Relaxed structures: Ba3NiN2O

In Ba3NiN2O, every Ba atom was replaced by Ca, Sr or Pb. Each began in the structure of Ba3NiN2O, and the atoms and the lattice relaxed within its symmetry.

Ba3NiN2O (P4/mmm), spin-polarized, relaxed in PBEsol (VASP):
{"group": "P4/mmm", "cell": {"a": 3.989, "c": 9.072}, "sites": [["Ba", "1a", 0, 0, 0], ["Ba", "2h", 0.5, 0.5, 0.2943], ["N", "2g", 0, 0, 0.3088], ["Ni", "1b", 0, 0, 0.5], ["O", "1c", 0.5, 0.5, 0]]}

Ba3NiN2O (P4/mmm), spin-polarized, relaxed in SOGGA (VASP):
{"group": "P4/mmm", "cell": {"a": 3.974, "c": 9.05}, "sites": [["Ba", "1a", 0, 0, 0], ["Ba", "2h", 0.5, 0.5, 0.2945], ["N", "2g", 0, 0, 0.3088], ["Ni", "1b", 0, 0, 0.5], ["O", "1c", 0.5, 0.5, 0]]}

Ca3NiN2O (P4/mmm), spin-polarized, not the ground state, relaxed in PBEsol (VASP):
{"group": "P4/mmm", "cell": {"a": 3.481, "c": 8.391}, "sites": [["Ca", "1a", 0, 0, 0], ["Ca", "2h", 0.5, 0.5, 0.2801], ["N", "2g", 0, 0, 0.2923], ["Ni", "1b", 0, 0, 0.5], ["O", "1c", 0.5, 0.5, 0]]}

Ca3NiN2O (P4/mmm), spin-polarized, not the ground state, relaxed in SOGGA (VASP):
{"group": "P4/mmm", "cell": {"a": 3.474, "c": 8.378}, "sites": [["Ca", "1a", 0, 0, 0], ["Ca", "2h", 0.5, 0.5, 0.2805], ["N", "2g", 0, 0, 0.2924], ["Ni", "1b", 0, 0, 0.5], ["O", "1c", 0.5, 0.5, 0]]}

Sr3NiN2O (P4/mmm), spin-polarized, not the ground state, relaxed in PBEsol (VASP):
{"group": "P4/mmm", "cell": {"a": 3.741, "c": 8.741}, "sites": [["N", "2g", 0, 0, 0.3009], ["Ni", "1b", 0, 0, 0.5], ["O", "1c", 0.5, 0.5, 0], ["Sr", "1a", 0, 0, 0], ["Sr", "2h", 0.5, 0.5, 0.2886]]}

Sr3NiN2O (P4/mmm), spin-polarized, not the ground state, relaxed in SOGGA (VASP):
{"group": "P4/mmm", "cell": {"a": 3.732, "c": 8.724}, "sites": [["N", "2g", 0, 0, 0.3008], ["Ni", "1b", 0, 0, 0.5], ["O", "1c", 0.5, 0.5, 0], ["Sr", "1a", 0, 0, 0], ["Sr", "2h", 0.5, 0.5, 0.2889]]}

Pb3NiN2O (P4/mmm), spin-polarized, unstable to distortion according to a learned potential, relaxed in PBEsol (VASP):
{"group": "P4/mmm", "cell": {"a": 3.653, "c": 8.887}, "sites": [["N", "2g", 0, 0, 0.3026], ["Ni", "1b", 0, 0, 0.5], ["O", "1c", 0.5, 0.5, 0], ["Pb", "1a", 0, 0, 0], ["Pb", "2h", 0.5, 0.5, 0.29]]}

Pb3NiN2O (P4/mmm), spin-polarized, unstable to distortion according to a learned potential, relaxed in SOGGA (VASP):
{"group": "P4/mmm", "cell": {"a": 3.62, "c": 8.868}, "sites": [["N", "2g", 0, 0, 0.3014], ["Ni", "1b", 0, 0, 0.5], ["O", "1c", 0.5, 0.5, 0], ["Pb", "1a", 0, 0, 0], ["Pb", "2h", 0.5, 0.5, 0.2915]]}

Sr3NiN2O (P4/mmm), held on the lattice of Ba3NiN2O, spin-polarized, relaxed in r2SCAN (VASP):
{"group": "P4/mmm", "cell": {"a": 4.047, "c": 9.155}, "sites": [["N", "2g", 0, 0, 0.3055], ["Ni", "1b", 0, 0, 0.5], ["O", "1c", 0.5, 0.5, 0], ["Sr", "1a", 0, 0, 0], ["Sr", "2h", 0.5, 0.5, 0.2856]]}

Sr3NiN2O (P4/mmm), held on the lattice of Ba3NiN2O, spin-polarized, relaxed in PBEsol (VASP):
{"group": "P4/mmm", "cell": {"a": 3.989, "c": 9.073}, "sites": [["N", "2g", 0, 0, 0.3051], ["Ni", "1b", 0, 0, 0.5], ["O", "1c", 0.5, 0.5, 0], ["Sr", "1a", 0, 0, 0], ["Sr", "2h", 0.5, 0.5, 0.2868]]}

Sr3NiN2O (P4/mmm), held on the lattice of Ba3NiN2O, spin-polarized, relaxed in SOGGA (VASP):
{"group": "P4/mmm", "cell": {"a": 3.974, "c": 9.051}, "sites": [["N", "2g", 0, 0, 0.3051], ["Ni", "1b", 0, 0, 0.5], ["O", "1c", 0.5, 0.5, 0], ["Sr", "1a", 0, 0, 0], ["Sr", "2h", 0.5, 0.5, 0.2874]]}
